Relaxed structures from a DFT study of a free-standing 1.94 nm thick (100) film of RuAl (Pm-3m); 13 atomic layers, both faces Al-terminated

They can include metastable forms, forms that only their symmetry keeps from distorting, and reference structures, such as a clean host or a free molecule. Many lattices were held, and may come from another functional.

A film (7 Al and 6 Ru atoms), relaxed in PBEsol:
13
Lattice="2.983 0 0 0 2.983 0 0 0 32.9" pbc="T T F"
Al 1.492 1.492 7.72
Ru 0 0 8.959
Al 1.492 1.492 10.517
Ru 0 0 11.992
Al 1.492 1.492 13.469
Ru 0 0 14.966
Al 1.492 1.492 16.45
Ru 0 0 17.934
Al 1.492 1.492 19.431
Ru 0 0 20.908
Al 1.492 1.492 22.383
Ru 0 0 23.941
Al 1.492 1.492 25.18

A film (7 Al and 6 Ru atoms), relaxed in r2SCAN:
13
Lattice="2.983 0 0 0 2.983 0 0 0 32.9" pbc="T T F"
Al 1.492 1.492 7.71
Ru 0 0 8.937
Al 1.492 1.492 10.501
Ru 0 0 11.977
Al 1.492 1.492 13.468
Ru 0 0 14.962
Al 1.492 1.492 16.45
Ru 0 0 17.938
Al 1.492 1.492 19.432
Ru 0 0 20.923
Al 1.492 1.492 22.399
Ru 0 0 23.963
Al 1.492 1.492 25.19
